Relaxed structures from a DFT study of interstitial H in amorphous In2O3

They can include metastable forms and reference structures, such as a clean host or a free molecule. Learned potentials proposed many of the starting structures, and made any amorphous part.

A periodic cell (HIn72O108, charge -1), relaxed in r2SCAN:
181
Lattice="13.4489 0 0 0 13.4489 0 0 0 13.4489" pbc="T T T"
O 9.075 3.916 0.241
In 2.368 7.708 0.268
In 4.992 10.42 0.275
In 13.262 10.446 0.35
In 2.129 12.877 0.401
O 9.641 0.597 0.534
O 6.737 1.728 0.473
O 3.915 6.405 0.617
In 10.571 8.331 0.861
O 12.101 1.67 1.032
O 3.3 11.325 1.047
In 8.449 12.023 1.114
In 7.916 5.499 1.237
O 7.059 7.52 1.23
O 3.57 0.675 1.303
In 10.162 2.548 1.337
O 1.323 9.191 1.297
O 6.886 10.616 1.312
In 11.566 13.077 1.274
O 0.984 6.396 1.362
O 0.355 12.335 1.431
In 2.26 2.253 1.642
O 3.509 3.909 1.748
In 12.656 5.068 1.664
O 4.323 8.942 1.675
O 12.185 9.485 1.924
O 10.283 11.576 1.946
O 11.565 6.795 2.022
O 0.698 3.637 2.143
In 5.07 7.077 2.204
In 7.196 1.475 2.539
O 6.155 5.154 2.589
In 7.475 9.102 2.618
O 9.527 8.7 2.745
In 2.795 10.031 2.681
O 11.315 3.717 2.798
In 13.409 7.926 2.752
O 7.708 12.986 2.79
O 8.778 2.687 2.907
In 1.997 5.217 2.887
In 12.81 2.277 3.199
O 8.86 5.634 3.201
O 1.35 1.26 3.324
O 11.96 0.302 3.417
In 10.988 10.236 3.44
In 4.757 3.858 3.465
O 3.535 6.423 3.617
In 0.517 12.778 3.553
O 5.542 1.99 3.655
O 0.185 5.93 3.803
In 10.38 6.969 3.848
O 6.371 7.689 3.918
O 1.382 8.792 4.027
O 2.109 11.571 4.037
O 2.869 3.722 4.449
In 9.794 3.816 4.38
In 7.066 5.8 4.409
O 11.849 8.412 4.45
O 12.715 11.267 4.399
O 3.901 9.657 4.521
O 7.311 10.134 4.477
In 7.623 12.248 4.782
O 9.823 11.272 4.869
O 5.489 12.55 4.885
O 13.357 3.063 5.133
In 2.861 7.72 5.162
In 1.819 2.005 5.293
In 11.429 12.721 5.284
O 5.486 4.6 5.363
O 10.948 5.424 5.352
In 5.679 9.103 5.446
O 7.685 0.814 5.473
In 5.543 1.046 5.523
In 0.823 10.203 5.532
In 3.68 11.797 5.476
O 10.445 2.222 5.623
O 8.21 4.625 5.733
In 13.199 5.239 5.701
O 9.469 7.743 5.718
O 0.091 0.268 5.763
O 3.33 0.638 6.088
In 8.766 9.725 6.068
In 3.497 4.726 6.297
O 1.901 6.033 6.314
O 4.633 7.435 6.329
In 11.49 8.3 6.537
In 12.153 2.275 6.811
O 1.982 8.798 6.787
O 2.042 11.427 6.841
O 12.708 9.942 6.871
O 4.779 10.606 6.934
O 7.861 11.467 6.89
In 9.076 1.285 6.987
In 9.377 5.908 7.02
O 2.344 3.047 7.11
O 7.1 8.741 7.127
O 10.591 13.088 7.085
In 6.592 4.037 7.167
O 12.874 6.842 7.153
O 5.524 2.139 7.31
In 1.038 13.117 7.546
O 12.848 4.138 7.562
O 10.169 10.02 7.79
O 4.721 4.891 7.982
O 7.425 5.895 8.049
In 5.683 7.212 8.065
In 1.296 7.288 8.094
In 3.637 1.615 8.171
O 8.046 2.874 8.186
In 3.273 9.822 8.158
In 6.476 10.546 8.228
O 0.064 1.519 8.289
O 10.502 7.343 8.259
O 10.783 1.837 8.474
O 10.218 4.688 8.5
In 9.331 11.986 8.47
O 8.178 0.239 8.611
In 0.983 3.433 8.79
In 11.973 5.716 8.806
In 12.255 10.332 8.812
O 13.173 12.187 9.04
O 2.451 0.079 9.057
O 5.246 9.037 9.172
O 0.79 5.586 9.318
In 9.314 8.72 9.34
In 6.778 1.563 9.358
O 2.79 8.061 9.372
O 0.118 8.797 9.57
O 5.895 11.943 9.637
In 11.995 0.6 9.684
O 2.867 2.987 9.705
In 9.647 3.056 9.685
O 8.209 10.517 9.713
O 4.871 1.089 9.88
O 2.75 10.964 9.909
In 4.394 4.478 10.039
O 5.455 6.399 10.044
In 7.45 5.625 10.178
O 10.498 12.571 10.312
O 6.327 3.72 10.393
O 11.012 9.547 10.362
In 4.123 12.618 10.359
O 8.258 7.516 10.64
In 1.114 12.384 10.683
O 11.811 6.085 10.925
In 1.891 9.223 10.912
O 0.083 0.71 11.124
O 8.164 1.718 11.058
O 8.936 4.468 11.083
In 4.992 8.167 11.08
O 0.61 3.443 11.16
In 12.444 8.033 11.178
O 11.017 1.987 11.289
In 6.999 11.406 11.297
In 1.142 5.45 11.372
In 2.298 1.999 11.51
O 3.199 5.163 11.622
O 2.735 13.32 11.835
In 9.628 0.447 11.854
O 0.983 7.423 11.988
O 0.877 10.76 11.984
In 10.447 10.779 11.984
O 6.222 9.659 12.121
H 6.154 7.145 12.277
O 3.477 8.909 12.283
In 7.441 3.17 12.387
In 10.414 5.2 12.369
O 8.626 12.086 12.397
O 5.37 12.391 12.41
In 12.8 2.296 12.536
O 4.112 2.584 12.494
In 7.74 8.115 12.677
O 11.929 9.026 12.841
O 11.825 11.936 12.969
O 9.213 9.513 13.149
O 6.462 4.788 13.201
In 4.996 0.831 13.263
O 12.04 4.262 13.266
In 4.377 4.549 13.317
O 1.278 1.641 13.363
O 9.381 6.692 13.415

A periodic cell (HIn72O108, charge -1), relaxed in HSE06:
181
Lattice="13.4489 0 0 0 13.4489 0 0 0 13.4489" pbc="T T T"
O 9.059 3.883 0.228
In 2.311 7.634 0.237
In 2.198 12.515 0.246
In 5.141 10.387 0.389
In 13.27 10.416 0.386
O 9.672 0.574 0.51
O 6.726 1.682 0.545
O 3.89 6.383 0.62
In 10.621 8.296 0.859
O 12.12 1.673 0.961
O 3.341 0.612 1.118
In 7.926 5.475 1.236
O 7.088 7.488 1.235
O 3.498 11.295 1.18
In 8.527 12.047 1.151
In 11.634 13.086 1.219
In 10.173 2.527 1.313
O 1.397 9.182 1.284
O 0.964 6.379 1.403
O 7.02 10.596 1.351
O 0.408 12.332 1.41
In 2.143 2.217 1.582
In 12.652 5.039 1.63
O 3.477 3.832 1.758
O 4.468 8.934 1.764
O 12.225 9.443 1.949
O 11.579 6.762 2.047
O 10.363 11.603 1.955
O 0.66 3.642 2.226
In 5.078 7.03 2.199
In 7.226 1.462 2.591
O 6.136 5.122 2.592
In 7.503 9.048 2.648
O 9.559 8.686 2.73
In 2.853 9.965 2.708
O 11.308 3.696 2.773
In 13.422 7.886 2.795
O 7.732 12.974 2.814
O 8.808 2.669 2.9
In 1.985 5.186 2.921
In 12.785 2.268 3.235
O 8.852 5.628 3.202
O 1.329 1.261 3.317
O 11.986 0.294 3.398
In 11.012 10.225 3.435
In 4.735 3.819 3.46
In 0.551 12.761 3.53
O 5.54 1.965 3.647
O 3.524 6.412 3.602
O 0.222 5.944 3.861
In 10.378 6.97 3.852
O 6.39 7.66 3.93
O 1.403 8.778 4.028
O 2.119 11.533 4.036
In 9.791 3.835 4.363
In 7.046 5.769 4.399
O 12.731 11.264 4.401
O 2.869 3.703 4.471
O 11.852 8.403 4.459
O 7.318 10.112 4.49
O 3.919 9.639 4.554
In 7.591 12.226 4.792
O 9.846 11.234 4.867
O 5.471 12.54 4.9
O 13.329 3.045 5.157
In 2.885 7.703 5.161
In 1.792 1.986 5.288
O 10.94 5.434 5.338
In 11.438 12.709 5.26
O 5.476 4.578 5.35
O 7.661 0.794 5.464
In 5.524 1.038 5.518
In 5.695 9.085 5.456
In 0.821 10.19 5.529
In 3.671 11.774 5.481
O 10.41 2.265 5.631
O 0.129 0.233 5.731
O 8.204 4.654 5.738
In 13.181 5.239 5.711
O 9.483 7.766 5.726
O 3.328 0.644 6.072
In 8.772 9.736 6.087
In 3.495 4.683 6.305
O 1.942 6.027 6.316
O 4.653 7.438 6.337
In 11.5 8.302 6.536
In 12.099 2.316 6.825
O 1.989 8.798 6.758
O 2.028 11.424 6.842
O 12.728 9.914 6.912
O 7.84 11.46 6.894
In 9.049 1.285 6.965
In 9.359 5.939 7.02
O 4.758 10.604 6.963
O 10.553 13.096 7.031
O 2.31 3.028 7.108
O 7.098 8.758 7.139
In 6.58 4.052 7.162
O 12.887 6.861 7.16
O 5.499 2.167 7.267
In 1 13.11 7.537
O 12.838 4.158 7.555
O 10.165 10.063 7.823
O 4.716 4.898 7.974
In 1.353 7.268 8.04
In 3.62 1.608 8.135
O 7.408 5.906 8.059
In 5.678 7.233 8.08
O 8.025 2.883 8.181
O 10.495 7.374 8.249
In 3.224 9.867 8.156
In 6.455 10.544 8.246
O -0.001 1.506 8.262
O 10.736 1.839 8.458
O 10.225 4.713 8.469
In 9.297 12.005 8.46
O 8.151 0.255 8.592
In 0.951 3.41 8.777
In 11.976 5.736 8.79
In 12.226 10.361 8.83
O 2.404 0.101 9.027
O 13.15 12.206 9.057
O 5.254 9.025 9.202
O 0.799 5.644 9.264
O 2.732 8.146 9.345
In 6.771 1.587 9.356
In 9.312 8.741 9.357
In 11.94 0.614 9.674
O 2.888 3.005 9.671
In 9.636 3.096 9.651
O 0.136 9.008 9.749
O 8.186 10.529 9.717
O 5.851 11.902 9.682
O 4.865 1.073 9.793
O 2.724 11.018 9.924
In 4.402 4.494 10.026
O 5.422 6.409 10.058
In 7.427 5.638 10.181
O 10.448 12.596 10.31
O 6.321 3.745 10.38
O 10.989 9.551 10.389
In 4.103 12.657 10.372
O 8.252 7.519 10.634
In 1.099 12.492 10.673
O 0.467 3.49 10.904
O 11.765 6.118 10.882
In 1.916 9.302 10.949
O 8.062 1.688 11.102
O 8.913 4.47 11.061
In 5.03 8.19 11.109
O 13.362 0.665 11.19
In 12.447 8.023 11.179
O 10.922 2.038 11.252
In 1.125 5.42 11.298
In 6.979 11.409 11.319
In 2.458 2.164 11.528
O 3.143 4.988 11.642
In 9.577 0.468 11.836
O 2.704 13.446 11.802
O 0.986 7.367 11.966
In 10.423 10.795 11.982
O 6.253 9.658 12.175
O 1.165 11.013 12.234
In 10.387 5.189 12.335
H 6.191 7.141 12.274
O 3.456 8.832 12.274
In 12.772 2.374 12.424
In 7.38 3.145 12.413
O 8.618 12.074 12.414
O 5.343 12.393 12.434
O 4.31 2.573 12.478
In 7.786 8.092 12.688
O 12.018 8.978 12.87
O 11.849 11.85 12.976
O 9.283 9.458 13.125
O 1.284 2.285 13.182
O 12.029 4.304 13.218
O 6.449 4.766 13.236
In 4.988 0.796 13.348
In 4.364 4.517 13.359
O 9.404 6.667 13.42

A periodic cell (HIn72O108, charge +1), relaxed in r2SCAN:
181
Lattice="13.4489 0 0 0 13.4489 0 0 0 13.4489" pbc="T T T"
O 9.05 3.929 0.242
In 4.945 10.344 0.25
In 2.025 12.712 0.232
In 2.383 7.732 0.335
O 6.689 1.72 0.379
In 13.24 10.477 0.411
O 9.643 0.613 0.519
O 3.941 6.407 0.571
In 10.627 8.351 0.879
O 12.123 1.67 1.048
O 7.017 7.506 1.105
In 8.453 11.962 1.077
In 7.913 5.503 1.223
O 6.88 10.532 1.217
O 3.384 11.441 1.158
O 3.674 0.622 1.281
In 10.188 2.577 1.319
O 1.326 9.236 1.323
In 11.552 13.092 1.292
O 0.998 6.408 1.392
O 0.342 12.33 1.479
In 2.233 2.235 1.633
O 3.506 3.866 1.732
In 12.654 5.073 1.683
O 4.232 8.903 1.652
O 11.581 6.802 2.045
O 12.188 9.479 1.959
O 10.284 11.578 1.954
H 3.935 13.431 1.962
O 0.692 3.632 2.13
In 5.046 7.061 2.196
In 7.21 1.458 2.445
O 6.146 5.14 2.554
In 7.482 9.075 2.581
O 9.526 8.689 2.74
In 2.785 10.057 2.712
O 7.647 12.948 2.712
O 11.318 3.717 2.817
In 13.415 7.924 2.8
O 8.775 2.676 2.879
In 1.996 5.197 2.908
In 12.818 2.285 3.228
O 8.854 5.641 3.188
O 1.402 1.262 3.328
O 11.968 0.317 3.429
In 4.771 3.821 3.446
In 10.988 10.241 3.461
O 5.543 1.941 3.59
O 3.529 6.422 3.614
In 0.52 12.79 3.578
O 0.199 5.931 3.827
In 10.381 6.967 3.863
O 6.379 7.678 3.851
O 1.38 8.805 4.07
O 2.125 11.597 4.063
O 2.891 3.736 4.444
In 9.791 3.801 4.375
In 7.063 5.786 4.388
O 7.315 10.123 4.441
O 12.716 11.276 4.432
O 11.849 8.417 4.475
O 3.905 9.643 4.52
In 7.62 12.242 4.733
O 5.483 12.574 4.825
O 9.812 11.29 4.858
O 13.388 3.08 5.147
In 2.87 7.725 5.172
In 1.848 2.028 5.303
In 11.418 12.742 5.277
O 5.512 4.563 5.353
O 10.958 5.42 5.362
In 5.689 9.091 5.414
O 7.708 0.797 5.452
In 5.581 1.061 5.504
In 3.693 11.824 5.489
O 10.468 2.216 5.62
In 0.823 10.21 5.565
O 0.121 0.296 5.749
O 8.219 4.64 5.731
In 13.211 5.262 5.727
O 9.487 7.742 5.734
In 8.778 9.724 6.045
O 3.352 0.649 6.105
In 3.549 4.769 6.283
O 1.926 6.044 6.349
O 4.674 7.389 6.284
In 11.499 8.305 6.567
In 12.174 2.294 6.819
O 2.018 8.784 6.844
O 12.744 9.919 6.926
O 4.78 10.634 6.91
O 2.05 11.427 6.862
O 7.877 11.466 6.865
In 9.1 1.264 6.973
In 9.408 5.898 7.017
O 2.418 3.084 7.109
O 7.108 8.732 7.086
O 10.611 13.075 7.092
In 6.632 4.039 7.17
O 12.901 6.864 7.214
O 5.553 2.151 7.309
In 1.057 13.142 7.521
O 12.883 4.155 7.579
O 10.18 10.012 7.793
O 4.775 4.982 8
In 5.73 7.187 8.038
O 7.463 5.897 8.086
In 1.347 7.283 8.142
In 3.676 1.631 8.176
O 8.084 2.866 8.168
In 3.27 9.86 8.155
In 6.492 10.547 8.169
O 0.115 1.546 8.287
O 10.501 7.33 8.291
O 10.82 1.825 8.473
O 10.251 4.672 8.491
In 9.34 11.971 8.461
O 8.194 0.222 8.597
In 1.045 3.464 8.757
In 11.99 5.71 8.829
In 12.234 10.377 8.833
O 2.5 0.066 9.034
O 5.219 9.034 9.046
O 13.198 12.22 9.055
In 6.821 1.566 9.341
O 0.834 5.593 9.359
In 9.314 8.693 9.354
O 2.803 8.104 9.517
In 12.034 0.616 9.699
O 2.893 2.994 9.715
In 9.679 3.044 9.675
O 0.153 8.932 9.685
O 8.209 10.462 9.698
O 5.921 11.855 9.658
O 4.93 1.078 9.907
O 2.748 10.972 9.928
In 4.423 4.511 10.038
In 7.48 5.611 10.203
O 5.516 6.466 10.176
O 10.528 12.548 10.309
In 4.166 12.598 10.292
O 6.342 3.722 10.366
O 11.002 9.525 10.373
In 1.196 12.465 10.62
O 8.267 7.495 10.73
O 11.841 6.078 10.948
In 4.725 8.227 10.892
O 8.205 1.739 11.033
In 1.828 9.336 11.016
O 0.197 0.785 11.098
O 8.977 4.458 11.076
In 12.438 8.027 11.192
O 11.069 1.941 11.291
O 0.668 3.487 11.321
In 7.001 11.234 11.31
In 1.199 5.495 11.414
In 2.283 2.014 11.522
O 3.252 5.186 11.615
In 9.626 0.436 11.846
O 2.906 13.383 11.83
O 1.004 7.473 12.032
In 10.481 10.818 11.963
O 6.193 9.387 12.066
O 1.104 11.057 12.216
O 3.463 9.004 12.334
In 7.458 3.185 12.367
In 10.422 5.206 12.379
O 8.602 12.067 12.364
O 5.397 12.231 12.412
In 12.818 2.288 12.573
O 4.068 2.557 12.561
In 7.853 8.157 12.7
O 11.983 9.075 12.841
In 5.025 0.761 13.036
O 11.843 11.967 12.973
O 6.482 4.872 13.097
O 9.278 9.577 13.19
O 11.976 4.22 13.325
In 4.405 4.537 13.318
O 1.327 1.463 13.413
O 9.422 6.722 13.427

A periodic cell (HIn72O108, charge +1), relaxed in HSE06:
181
Lattice="13.4489 0 0 0 13.4489 0 0 0 13.4489" pbc="T T T"
O 9.011 3.942 0.24
In 2.027 12.69 0.213
In 2.364 7.729 0.33
In 4.966 10.352 0.265
O 6.706 1.722 0.384
In 13.24 10.464 0.417
O 9.674 0.654 0.51
O 3.871 6.365 0.619
In 10.64 8.339 0.882
O 12.144 1.66 1.066
O 7.011 7.506 1.09
O 3.392 11.438 1.145
In 8.451 11.943 1.091
In 7.895 5.515 1.209
O 6.898 10.511 1.233
O 3.691 0.611 1.311
In 10.229 2.632 1.287
O 1.336 9.233 1.321
In 11.539 13.098 1.295
O 0.968 6.413 1.412
O 0.35 12.304 1.473
In 2.217 2.206 1.642
O 4.236 8.908 1.64
O 3.506 3.821 1.727
In 12.652 5.066 1.692
O 12.19 9.469 1.971
O 10.276 11.594 1.971
H 3.921 13.374 1.952
O 0.697 3.626 2.138
O 11.582 6.793 2.066
In 5.023 7.064 2.191
In 7.269 1.461 2.43
O 6.13 5.156 2.544
In 7.485 9.056 2.59
O 9.525 8.686 2.729
In 2.786 10.06 2.703
O 7.639 12.944 2.708
O 11.344 3.71 2.841
In 13.407 7.914 2.819
O 8.828 2.67 2.867
In 2.002 5.201 2.89
In 12.821 2.268 3.24
O 8.843 5.654 3.173
O 11.986 0.298 3.433
O 1.393 1.247 3.352
In 4.789 3.807 3.422
In 10.985 10.235 3.458
O 5.62 1.967 3.591
O 3.501 6.449 3.609
In 0.51 12.766 3.553
O 6.369 7.677 3.839
O 0.224 5.925 3.852
In 10.368 6.975 3.864
O 2.135 11.611 4.037
O 1.366 8.818 4.075
O 2.925 3.758 4.426
In 9.8 3.802 4.376
In 7.063 5.79 4.361
O 7.311 10.117 4.444
O 12.724 11.263 4.436
O 11.838 8.408 4.485
O 3.9 9.643 4.512
In 7.602 12.226 4.73
O 5.467 12.58 4.85
O 9.825 11.256 4.869
O 13.416 3.057 5.151
In 2.858 7.742 5.168
In 1.892 2.073 5.272
O 5.524 4.586 5.326
O 10.948 5.436 5.35
In 11.434 12.711 5.3
In 5.677 9.093 5.406
O 7.719 0.762 5.452
In 5.608 1.064 5.483
In 3.672 11.829 5.486
In 0.801 10.202 5.575
O 10.462 2.255 5.655
O 8.221 4.667 5.715
In 13.181 5.253 5.719
O 9.49 7.76 5.744
O 13.426 0.279 5.825
O 3.319 0.668 6.085
In 8.771 9.73 6.064
In 3.586 4.813 6.251
O 4.66 7.395 6.281
O 1.946 6.048 6.365
In 11.498 8.294 6.573
In 12.192 2.249 6.811
O 2.002 8.787 6.842
O 2.013 11.444 6.83
O 12.732 9.899 6.948
O 4.749 10.641 6.916
O 7.856 11.452 6.876
In 9.099 1.254 6.964
In 9.403 5.912 7.012
O 2.467 3.115 7.074
In 6.64 4.047 7.143
O 7.076 8.742 7.068
O 10.551 13.068 7.071
O 5.542 2.18 7.243
O 12.902 6.853 7.231
O 12.87 4.152 7.549
In 1.03 13.149 7.524
O 10.172 10.032 7.827
O 4.791 4.98 7.982
In 5.732 7.193 8.021
In 3.678 1.639 8.139
O 8.082 2.867 8.149
O 7.462 5.901 8.073
In 1.357 7.259 8.126
In 3.252 9.854 8.15
In 6.468 10.546 8.17
O 0.137 1.577 8.303
O 10.491 7.345 8.288
O 10.836 1.82 8.489
O 10.248 4.687 8.479
In 9.318 11.979 8.47
O 8.182 0.23 8.592
In 1.082 3.485 8.648
In 11.981 5.707 8.828
In 12.236 10.375 8.851
O 2.501 0.067 8.996
O 5.2 9.024 9.032
O 13.182 12.231 9.073
In 6.838 1.588 9.335
O 0.834 5.55 9.363
In 9.335 8.714 9.384
O 2.775 8.104 9.492
In 9.678 3.055 9.649
In 12.035 0.638 9.733
O 2.86 3 9.709
O 0.141 8.951 9.726
O 8.192 10.469 9.707
O 5.88 11.809 9.688
O 4.94 1.074 9.803
O 2.73 10.975 9.906
In 4.447 4.498 10.006
O 5.532 6.482 10.148
In 7.487 5.626 10.183
In 4.146 12.626 10.247
O 10.511 12.575 10.334
O 6.354 3.732 10.353
O 11.01 9.545 10.401
In 1.195 12.474 10.617
O 8.266 7.506 10.733
O 11.797 6.097 10.932
In 4.746 8.233 10.882
O 8.208 1.757 11.031
In 1.837 9.341 11.005
O 0.215 0.807 11.099
O 8.978 4.465 11.054
In 12.453 8.014 11.209
O 11.087 1.94 11.31
In 6.993 11.247 11.323
In 1.291 5.487 11.395
In 2.284 2.012 11.541
O 0.746 3.521 11.575
O 3.329 5.189 11.589
O 2.906 13.37 11.795
In 9.617 0.457 11.856
O 1.027 7.442 12.018
In 10.473 10.841 11.969
O 6.197 9.396 12.075
O 1.104 11.063 12.21
O 3.463 8.968 12.309
In 7.453 3.191 12.366
In 10.398 5.215 12.371
O 8.594 12.076 12.387
O 5.424 12.246 12.456
In 12.825 2.281 12.606
O 4.083 2.527 12.555
In 7.868 8.175 12.702
O 12.016 9.03 12.867
O 11.837 11.936 13.006
In 5.037 0.753 13.094
O 6.456 4.851 13.106
O 9.307 9.569 13.181
In 4.395 4.519 13.32
O 1.352 1.384 13.441
O 11.862 4.18 13.394
O 9.423 6.729 13.425

A periodic cell (HIn72O108, charge +1), relaxed in r2SCAN:
181
Lattice="13.4489 0 0 0 13.4489 0 0 0 13.4489" pbc="T T T"
O 9.106 3.877 0.239
In 2.296 7.586 0.225
In 2.14 12.636 0.223
In 5.069 10.337 0.275
In 13.295 10.44 0.407
O 9.657 0.542 0.512
O 6.751 1.676 0.545
O 4.011 6.473 0.496
In 10.671 8.314 0.881
O 12.106 1.686 0.982
O 7.082 7.475 1.119
O 3.398 11.252 1.056
In 8.524 12.031 1.112
In 7.972 5.474 1.229
O 7.015 10.567 1.187
In 11.625 13.08 1.242
O 3.433 0.545 1.27
O 1.405 9.13 1.328
In 10.15 2.482 1.353
O 0.994 6.342 1.384
O 0.403 12.341 1.444
In 2.225 2.218 1.613
In 12.67 5.037 1.614
O 3.509 3.889 1.763
O 4.628 9.01 1.856
O 12.246 9.468 1.974
O 10.351 11.59 1.969
O 11.626 6.777 2.071
O 0.696 3.641 2.201
In 5.086 7.034 2.188
In 7.221 1.442 2.614
O 6.163 5.137 2.572
In 7.469 9.084 2.577
O 9.544 8.683 2.734
In 2.912 9.947 2.66
O 11.316 3.719 2.763
In 0.009 7.912 2.801
O 7.709 12.94 2.786
O 8.786 2.686 2.923
In 1.999 5.192 2.946
H 3.057 12.59 2.97
In 12.804 2.293 3.231
O 8.882 5.63 3.199
O 11.972 0.31 3.385
O 1.361 1.289 3.351
In 4.776 3.842 3.48
In 11.006 10.231 3.45
O 3.485 6.534 3.567
O 2.557 12.03 3.601
In 0.535 12.811 3.559
O 5.52 1.964 3.656
O 0.284 6.029 3.901
In 10.405 6.976 3.865
O 6.4 7.672 3.888
O 1.406 8.919 4.056
In 9.822 3.821 4.38
In 7.093 5.794 4.4
O 7.312 10.127 4.445
O 12.811 11.293 4.406
O 2.901 3.785 4.48
O 11.871 8.442 4.513
O 3.852 9.747 4.582
In 7.636 12.242 4.782
O 9.857 11.256 4.882
O 5.518 12.576 4.894
O 13.381 3.114 5.135
In 2.827 7.742 5.202
In 1.843 2.069 5.293
In 11.429 12.752 5.265
O 7.706 0.83 5.447
O 5.495 4.639 5.381
O 10.973 5.431 5.36
In 5.673 9.103 5.401
In 5.57 1.069 5.548
In 3.72 11.83 5.501
O 10.47 2.207 5.598
In 0.667 10.075 5.637
O 0.008 0.336 5.734
O 8.219 4.632 5.748
In 13.216 5.272 5.743
O 9.461 7.72 5.73
O 3.344 0.674 6.082
In 8.758 9.709 6.053
In 3.522 4.761 6.344
O 4.606 7.496 6.334
O 1.934 6.08 6.38
O 1.904 11.524 6.5
In 11.429 8.272 6.6
In 12.174 2.281 6.795
O 1.96 8.821 6.902
O 7.849 11.461 6.87
In 9.091 1.278 6.983
In 9.378 5.887 7.042
O 12.597 9.933 6.956
O 4.736 10.662 6.983
O 2.365 3.083 7.12
O 7.077 8.737 7.082
O 10.577 13.057 7.08
In 6.611 4.057 7.187
O 12.882 6.878 7.218
O 5.506 2.217 7.295
In 0.984 13.123 7.479
O 12.877 4.139 7.566
O 10.104 9.984 7.826
O 4.749 5.051 8.036
In 3.63 1.59 8.147
O 7.434 5.898 8.125
In 5.703 7.165 8.051
O 8.057 2.871 8.187
In 1.323 7.28 8.19
In 3.326 9.768 8.216
In 6.479 10.541 8.201
O 0.064 1.504 8.285
O 10.459 7.311 8.316
O 10.775 1.827 8.44
O 10.243 4.653 8.479
In 9.299 11.967 8.457
O 8.156 0.227 8.603
In 0.994 3.41 8.807
In 11.988 5.682 8.805
In 12.182 10.364 8.885
O 2.431 0.016 8.972
O 13.176 12.182 9.013
O 5.258 8.978 9.089
O 0.815 5.595 9.346
In 6.779 1.586 9.358
In 9.264 8.679 9.379
O 2.813 8.082 9.536
In 11.951 0.574 9.642
O 2.939 2.984 9.674
In 9.659 3.048 9.68
O 0.142 8.924 9.686
O 8.172 10.464 9.72
O 5.842 11.784 9.716
O 4.884 1.022 9.792
O 2.731 10.958 9.899
In 4.366 4.528 10.08
In 7.423 5.579 10.254
O 5.446 6.42 10.287
O 10.482 12.513 10.295
O 6.291 3.713 10.366
O 10.972 9.485 10.403
In 4.12 12.615 10.355
In 1.137 12.509 10.621
O 8.208 7.477 10.739
O 11.861 6.042 10.915
O 0.547 3.367 10.985
In 4.747 8.228 10.956
In 1.828 9.34 11.014
O 8.09 1.689 11.087
O 8.944 4.439 11.089
O 13.338 0.598 11.186
In 12.427 7.999 11.18
O 10.938 2.002 11.263
In 6.985 11.264 11.341
In 0.953 5.363 11.428
In 2.483 2.214 11.582
O 3.034 4.867 11.725
In 9.583 0.434 11.825
O 2.768 13.447 11.782
O 0.978 7.376 11.975
In 10.468 10.814 11.968
O 6.216 9.385 12.097
O 1.122 11.031 12.203
In 7.399 3.122 12.428
In 10.441 5.14 12.357
O 3.432 8.94 12.362
O 8.617 12.046 12.372
In 12.796 2.269 12.457
O 5.371 12.269 12.459
O 4.337 2.535 12.563
In 7.888 8.131 12.718
O 12.064 8.995 12.873
O 11.873 11.878 12.986
O 12.202 4.336 13.142
O 6.511 4.851 13.135
O 9.342 9.514 13.168
O 1.303 1.9 13.258
In 5.02 0.715 13.377
In 4.415 4.529 13.362
O 9.474 6.67 13.423
